Relaxed structures from a DFT study of C on O's site next to Sn on Hf's site in HfO2 (P21/c); at a 3-fold site of O

They can include metastable forms, forms that only their symmetry keeps from distorting, and reference structures, such as a clean host or a free molecule. Many lattices were held, and may come from another functional. Learned potentials proposed many of the starting structures, and made any amorphous part.

A supercell with the defect (1 C, 31 Hf, 63 O and 1 Sn atoms, charge +2), relaxed in r2SCAN:
96
Lattice="1.7293 0 -10.4475 9.3624 0 5.2101 -5.1136 -10.3633 0.0068" pbc="T T T"
O -1.597 -8.4 -9.336
Sn 3.236 -0.886 -8.923
O -0.746 -5.976 -8.62
C -2.245 -9.252 -8.45
O 1.003 -9.055 -7.95
O 1.056 -3.862 -7.946
O 1.539 -6.53 -7.719
O 1.572 -1.416 -7.717
O -1.577 -9.24 -7.174
O 3.392 -4.265 -7.065
Hf 5.092 -5.375 -6.767
Hf -0.017 -5.361 -6.739
Hf 5.201 -0.161 -6.638
Hf 2.22 -7.96 -6.296
Hf 2.199 -2.841 -6.269
Hf 7.302 -2.814 -6.334
O 3.882 -6.842 -6.039
O 3.879 -1.586 -6.043
O -1.21 -6.803 -5.938
O 5.609 -8.983 -5.536
O 5.715 -3.868 -5.366
O 0.654 -9.082 -5.29
O 0.634 -3.915 -5.317
O 1.126 -6.44 -5.097
O 6.21 -6.367 -5.146
O 1.113 -1.249 -5.108
O 6.259 -1.224 -5.114
O -2.111 -8.697 -4.457
O 2.987 -8.636 -4.415
O 2.971 -3.46 -4.427
O 8.014 -3.44 -4.445
Hf 4.705 -7.537 -4.21
Hf 9.72 -2.406 -4.168
Hf -0.423 -7.543 -4.098
Hf -0.464 -2.368 -4.114
Hf 4.675 -2.351 -4.137
Hf -3.343 -10.15 -3.708
Hf 1.81 -10.124 -3.658
Hf 1.771 -4.971 -3.702
Hf 6.86 -4.946 -3.702
O 3.487 -6.057 -3.432
O 3.468 -0.892 -3.374
O 8.639 -0.858 -3.409
O -1.664 -6.126 -3.339
O 5.765 -8.897 -2.861
O 0.218 -9.03 -2.688
O 0.168 -3.876 -2.725
O 5.309 -3.806 -2.733
O 0.684 -6.511 -2.478
O 5.795 -6.443 -2.494
O 0.663 -1.345 -2.521
O 5.815 -1.308 -2.507
O -2.64 -9.489 -1.754
O 2.589 -9.455 -1.814
O 2.527 -4.283 -1.843
O 7.635 -4.27 -1.824
Hf 4.208 -5.401 -1.562
Hf -0.917 -5.456 -1.477
Hf 9.372 -0.26 -1.532
Hf 4.209 -0.209 -1.521
Hf 1.279 -2.855 -1.158
Hf 1.325 -7.996 -1.075
Hf 6.463 -2.793 -1.117
Hf 6.451 -7.852 -1.019
O 3.034 -6.885 -0.807
O 8.178 -1.697 -0.809
O -2.117 -6.952 -0.708
O 2.978 -1.665 -0.725
O 4.913 -9.082 -0.216
O -0.285 -9.114 -0.083
O -0.25 -3.963 -0.115
O 4.882 -3.931 -0.139
O 0.208 -1.364 0.042
O 0.226 -6.469 0.135
O 5.358 -6.427 0.118
O 5.355 -1.275 0.094
O 2.062 -8.658 0.794
O 2.078 -3.489 0.763
O 7.183 -3.473 0.795
Hf 3.889 -2.513 1.008
Hf 3.771 -7.554 1.07
Hf -1.34 -7.525 1.15
Hf 0.876 -10.141 1.508
Hf 0.883 -4.977 1.521
Hf 6.051 -4.989 1.535
O 2.604 -6.058 1.802
O 7.684 -0.885 1.797
O 4.446 -9.059 2.402
O 4.472 -3.886 2.475
O 4.908 -6.549 2.712
O 4.761 -1.344 2.672
O 1.572 -9.515 3.402
O 6.747 -4.336 3.433
Hf 8.452 -0.185 3.676
Hf 5.494 -7.996 4.11
O 7.262 -1.706 4.401

A supercell with the defect (1 C, 31 Hf, 63 O and 1 Sn atoms, charge +2), relaxed in HSE06:
96
Lattice="1.7293 0 -10.4475 9.3624 0 5.2101 -5.1136 -10.3633 0.0068" pbc="T T T"
O -1.571 -8.427 -9.366
Sn 3.211 -0.886 -8.91
O -0.762 -5.997 -8.596
C -2.227 -9.243 -8.457
O 1.016 -9.06 -7.957
O 1.066 -3.867 -7.954
O 1.527 -6.529 -7.71
O 1.554 -1.413 -7.702
O -1.56 -9.217 -7.197
O 3.403 -4.248 -7.083
Hf 5.089 -5.375 -6.766
Hf -0.022 -5.36 -6.738
Hf 5.199 -0.16 -6.635
Hf 2.224 -7.959 -6.295
Hf 2.205 -2.843 -6.269
Hf 7.306 -2.817 -6.334
O 3.868 -6.821 -6.018
O 3.868 -1.568 -6.028
O -1.222 -6.783 -5.918
O 5.615 -8.974 -5.552
O 5.725 -3.865 -5.373
O 0.666 -9.081 -5.3
O 0.647 -3.914 -5.324
O 1.115 -6.443 -5.088
O 6.199 -6.366 -5.136
O 1.096 -1.254 -5.094
O 6.244 -1.223 -5.108
O -2.102 -8.71 -4.476
O 8.028 -3.464 -4.467
O 3.001 -8.657 -4.435
O 2.984 -3.476 -4.447
Hf 4.7 -7.535 -4.216
Hf 9.711 -2.41 -4.166
Hf -0.429 -7.542 -4.097
Hf -0.471 -2.371 -4.106
Hf 4.671 -2.35 -4.137
Hf -3.337 -10.15 -3.71
Hf 1.814 -10.123 -3.658
Hf 1.775 -4.971 -3.703
Hf 6.861 -4.946 -3.698
O 3.474 -6.075 -3.413
O 3.455 -0.909 -3.356
O 8.621 -0.883 -3.382
O -1.676 -6.143 -3.32
O 5.811 -8.864 -2.887
O 0.229 -9.031 -2.696
O 0.181 -3.876 -2.731
O 5.318 -3.804 -2.74
O 0.671 -6.51 -2.471
O 5.781 -6.429 -2.48
O 0.648 -1.343 -2.508
O 5.803 -1.305 -2.498
O 2.537 -4.264 -1.865
O -2.629 -9.473 -1.773
O 2.598 -9.44 -1.832
O 7.648 -4.247 -1.843
Hf 4.197 -5.401 -1.559
Hf -0.92 -5.457 -1.475
Hf 9.351 -0.274 -1.514
Hf 4.203 -0.212 -1.519
Hf 1.283 -2.855 -1.154
Hf 1.327 -7.996 -1.076
Hf 6.458 -2.796 -1.114
Hf 6.454 -7.847 -1.021
O 3.021 -6.869 -0.788
O 8.155 -1.682 -0.779
O -2.121 -6.937 -0.694
O 2.965 -1.647 -0.703
O 4.925 -9.084 -0.233
O -0.272 -9.115 -0.092
O -0.24 -3.963 -0.122
O 4.885 -3.928 -0.143
O 0.218 -6.47 0.142
O 5.348 -6.433 0.127
O 0.2 -1.373 0.056
O 5.341 -1.28 0.103
O 2.091 -3.514 0.741
O 2.075 -8.679 0.773
O 7.193 -3.494 0.777
Hf 3.879 -2.516 1.009
Hf 3.766 -7.554 1.072
Hf -1.342 -7.523 1.153
Hf 0.879 -10.141 1.505
Hf 0.889 -4.976 1.52
Hf 6.056 -4.991 1.536
O 2.593 -6.078 1.824
O 7.669 -0.905 1.819
O 4.458 -9.061 2.39
O 4.484 -3.89 2.469
O 4.897 -6.548 2.723
O 4.747 -1.345 2.68
O 1.586 -9.493 3.379
O 6.761 -4.317 3.414
Hf 8.445 -0.183 3.675
Hf 5.501 -7.995 4.108
O 7.247 -1.685 4.426

A supercell with the defect (1 C, 31 Hf, 63 O and 1 Sn atoms, charge +2), relaxed in PBEsol:
96
Lattice="1.7293 0 -10.4475 9.3624 0 5.2101 -5.1136 -10.3633 0.0068" pbc="T T T"
O -1.586 -8.407 -9.351
Sn 3.246 -0.887 -8.921
O -0.749 -5.978 -8.618
C -2.236 -9.246 -8.451
O 1.008 -9.054 -7.947
O 1.057 -3.861 -7.944
O 1.539 -6.53 -7.72
O 1.562 -1.415 -7.715
O -1.565 -9.235 -7.182
O 3.394 -4.268 -7.064
Hf 5.095 -5.381 -6.767
Hf -0.014 -5.366 -6.738
Hf 5.206 -0.166 -6.638
Hf 2.217 -7.966 -6.297
Hf 2.198 -2.844 -6.272
Hf 7.303 -2.82 -6.332
O 3.88 -6.843 -6.04
O 3.878 -1.586 -6.045
O -1.212 -6.802 -5.934
O 5.606 -8.983 -5.536
O 5.716 -3.872 -5.361
O 0.656 -9.084 -5.287
O 0.635 -3.915 -5.315
O 1.126 -6.439 -5.099
O 6.212 -6.368 -5.149
O 1.111 -1.25 -5.107
O 6.26 -1.225 -5.113
O -2.107 -8.698 -4.461
O 2.988 -8.635 -4.416
O 2.974 -3.459 -4.428
O 8.019 -3.443 -4.446
Hf 4.705 -7.532 -4.212
Hf 9.723 -2.401 -4.165
Hf -0.42 -7.538 -4.097
Hf -0.461 -2.365 -4.112
Hf 4.678 -2.347 -4.137
Hf -3.344 -10.146 -3.71
Hf 1.807 -10.119 -3.658
Hf 1.769 -4.964 -3.702
Hf 6.857 -4.943 -3.702
O 3.484 -6.056 -3.432
O 3.465 -0.893 -3.373
O 8.632 -0.86 -3.405
O -1.666 -6.126 -3.338
O 5.782 -8.889 -2.869
O 0.217 -9.029 -2.686
O 0.167 -3.876 -2.723
O 5.309 -3.805 -2.729
O 0.684 -6.511 -2.479
O 5.792 -6.444 -2.497
O 0.663 -1.345 -2.521
O 5.812 -1.308 -2.507
O -2.637 -9.488 -1.761
O 2.588 -9.456 -1.813
O 2.53 -4.281 -1.843
O 7.637 -4.272 -1.824
Hf 4.208 -5.406 -1.562
Hf -0.915 -5.462 -1.475
Hf 9.368 -0.269 -1.528
Hf 4.21 -0.213 -1.52
Hf 1.274 -2.858 -1.155
Hf 1.322 -8 -1.075
Hf 6.459 -2.799 -1.116
Hf 6.45 -7.855 -1.018
O 3.033 -6.888 -0.808
O 8.173 -1.699 -0.805
O -2.117 -6.952 -0.708
O 2.971 -1.659 -0.717
O 4.915 -9.085 -0.215
O -0.282 -9.115 -0.082
O -0.249 -3.964 -0.113
O 4.882 -3.933 -0.136
O 0.203 -1.365 0.04
O 0.227 -6.469 0.134
O 5.356 -6.425 0.114
O 5.353 -1.274 0.093
O 2.064 -8.657 0.795
O 2.079 -3.487 0.765
O 7.183 -3.471 0.795
Hf 3.893 -2.511 1.01
Hf 3.773 -7.55 1.07
Hf -1.337 -7.522 1.151
Hf 0.876 -10.138 1.507
Hf 0.881 -4.972 1.521
Hf 6.05 -4.985 1.536
O 2.604 -6.057 1.802
O 7.684 -0.884 1.797
O 4.447 -9.058 2.404
O 4.473 -3.887 2.48
O 4.908 -6.55 2.71
O 4.761 -1.347 2.671
O 1.573 -9.518 3.403
O 6.75 -4.337 3.432
Hf 8.455 -0.189 3.676
Hf 5.492 -8.002 4.108
O 7.26 -1.706 4.404

A supercell with the defect (1 C, 31 Hf, 63 O and 1 Sn atoms, charge +2), relaxed in RPBE:
96
Lattice="1.7293 0 -10.4475 9.3624 0 5.2101 -5.1136 -10.3633 0.0068" pbc="T T T"
Hf 0.372 -2.399 -9.379
O -1.624 -8.374 -9.295
Sn 3.28 -0.872 -8.951
O -0.718 -5.938 -8.662
C -2.265 -9.261 -8.431
O 0.982 -9.053 -7.946
O 1.04 -3.855 -7.936
O 1.555 -6.537 -7.73
O 1.598 -1.419 -7.738
O -1.603 -9.282 -7.145
O 3.367 -4.306 -7.025
Hf 5.097 -5.377 -6.769
Hf -0.01 -5.363 -6.741
Hf 5.207 -0.169 -6.645
Hf 2.214 -7.963 -6.295
Hf 2.193 -2.838 -6.273
Hf 7.301 -2.813 -6.33
O 3.907 -6.883 -6.078
O 3.898 -1.619 -6.08
O -1.183 -6.843 -5.973
O 5.602 -9.001 -5.511
O 5.701 -3.877 -5.356
O 0.639 -9.089 -5.28
O 0.618 -3.918 -5.308
O 6.226 -6.367 -5.158
O 1.142 -6.434 -5.107
O 1.135 -1.238 -5.126
O 6.278 -1.224 -5.123
O -2.129 -8.667 -4.421
O 2.963 -8.596 -4.378
O 2.946 -3.423 -4.39
O 7.99 -3.393 -4.401
Hf 4.71 -7.543 -4.206
Hf -0.415 -7.543 -4.099
Hf -0.457 -2.363 -4.125
Hf 4.679 -2.352 -4.139
Hf -3.35 -10.149 -3.705
Hf 1.809 -10.125 -3.658
Hf 1.768 -4.969 -3.7
Hf 6.86 -4.946 -3.706
O 3.513 -6.019 -3.469
O 8.675 -0.807 -3.456
O -1.644 -6.093 -3.371
O 3.49 -0.858 -3.407
O 5.724 -8.937 -2.835
O 0.204 -9.026 -2.678
O 0.147 -3.873 -2.718
O 5.296 -3.805 -2.724
O 0.701 -6.514 -2.485
O 5.808 -6.464 -2.51
O 0.682 -1.349 -2.537
O 5.831 -1.312 -2.517
O 2.573 -9.486 -1.781
O 2.505 -4.318 -1.801
O 7.608 -4.317 -1.787
O -2.661 -9.52 -1.72
Hf 4.217 -5.401 -1.566
Hf 9.398 -0.247 -1.553
Hf -0.915 -5.457 -1.477
Hf 4.214 -0.207 -1.524
Hf 1.273 -2.852 -1.159
Hf 1.324 -7.996 -1.073
Hf 6.468 -2.791 -1.118
Hf 6.447 -7.855 -1.012
O 8.212 -1.729 -0.857
O 3.06 -6.92 -0.844
O 2.996 -1.693 -0.757
O -2.105 -6.983 -0.736
O 4.898 -9.081 -0.197
O -0.301 -9.116 -0.074
O -0.262 -3.962 -0.106
O 4.873 -3.935 -0.133
O 0.217 -1.342 0.023
O 0.238 -6.465 0.126
O 5.372 -6.415 0.108
O 5.37 -1.266 0.083
O 2.037 -8.617 0.835
O 2.048 -3.432 0.814
O 7.162 -3.432 0.829
Hf 3.896 -2.505 1.011
Hf 3.775 -7.552 1.067
Hf -1.342 -7.529 1.144
Hf 0.874 -10.141 1.509
Hf 0.877 -4.975 1.524
Hf 6.046 -4.983 1.538
O 2.631 -6.013 1.759
O 7.711 -0.845 1.756
O 4.429 -9.055 2.418
O 4.458 -3.879 2.486
O 4.924 -6.554 2.699
O 4.782 -1.346 2.661
O 1.54 -9.561 3.443
O 6.722 -4.372 3.472
Hf 8.456 -0.185 3.674
Hf 5.483 -8.003 4.111
O 7.29 -1.749 4.36
